Relaxed point defects in HgCdTa2O7 (Imma)

Each is one defect in a periodic cell, named by the atoms that it adds and removes. Nearby atoms may have rearranged, and its site needn't be the most stable one. Unless it was free, the lattice is the bulk crystal's, which may come from another functional.

One O vacancy (Cd8Hg8O55Ta16), relaxed in HSE06:
87
Lattice="-7.4495 7.3054 0 0 14.6109 0 0 -7.3054 -10.4327" pbc="T T T"
Hg -3.675 -3.668 -10.388
Hg -3.802 -0.059 -10.364
Hg -3.776 3.638 -10.388
Hg -3.649 7.247 -10.364
Ta 0 7.229 -10.362
Ta 0 -0.115 -10.336
O 0 -1.963 -9.823
O 0 5.338 -9.84
O -1.413 -4.216 -9.285
O -6.038 3.09 -9.285
O -1.409 3.053 -9.289
O -6.042 10.358 -9.289
O -3.766 -1.862 -9.153
O -3.684 5.443 -9.153
O -6.085 0.307 -9.001
O -1.39 0.274 -9.021
O -6.061 7.58 -9.021
O -1.365 7.612 -9.001
O -3.739 1.737 -8.492
O -3.711 9.043 -8.492
Ta -5.588 1.843 -7.808
Ta -1.877 1.817 -7.826
Cd -1.836 5.454 -7.783
Ta -5.573 9.123 -7.826
Ta -1.862 9.149 -7.808
Cd -5.615 12.76 -7.783
Cd -1.963 -1.702 -7.714
Cd -5.487 5.603 -7.714
O 0 1.852 -7.235
O 0 9.263 -7.216
O -2.389 3.3 -6.688
O -5.116 3.416 -6.705
O 0 5.194 -6.702
O -5.062 10.606 -6.688
O -2.334 10.721 -6.705
O 0 -1.628 -6.511
O -2.334 0.495 -6.466
O -5.117 7.801 -6.466
O -5.165 0.629 -6.371
O -2.285 7.934 -6.371
O -3.672 5.634 -5.975
O -3.778 12.939 -5.975
Ta -3.727 3.735 -5.286
Hg 0 3.661 -5.295
Ta -3.723 11.04 -5.286
Hg 0 -3.406 -5.244
Hg 0 0.11 -5.212
Ta -3.694 7.392 -5.128
Ta -3.756 14.697 -5.128
Hg 0 8.514 -4.584
O -3.623 1.974 -4.511
O -3.828 9.28 -4.511
O -5.175 4.207 -4.088
O -2.326 4.295 -4.073
O -2.275 11.512 -4.088
O -5.124 11.6 -4.073
O 0 1.902 -3.987
O -2.345 -0.323 -3.8
O -5.106 6.982 -3.8
O -2.352 7.1 -3.726
O -5.098 14.406 -3.726
O 0 -1.795 -3.272
O 0 5.617 -3.242
Cd -1.814 1.769 -2.584
Ta -5.575 5.455 -2.607
Ta -1.836 5.48 -2.619
Cd -5.636 9.075 -2.584
Ta -5.614 12.785 -2.619
Ta -1.875 12.761 -2.607
Cd -1.962 8.966 -2.249
Cd -5.489 16.272 -2.249
O -3.729 5.379 -1.984
O -3.722 12.684 -1.984
O -1.377 3.956 -1.49
O -1.402 11.187 -1.492
O -6.074 11.261 -1.49
O -6.048 18.492 -1.492
O -6.037 6.757 -1.237
O -1.458 6.81 -1.215
O -5.992 14.115 -1.215
O -1.414 14.063 -1.237
O -3.856 9.082 -1.14
O -3.595 16.387 -1.14
O 0 1.678 -0.813
O 0 8.97 -0.83
Ta 0 3.538 -0.08
Ta 0 10.855 -0.087
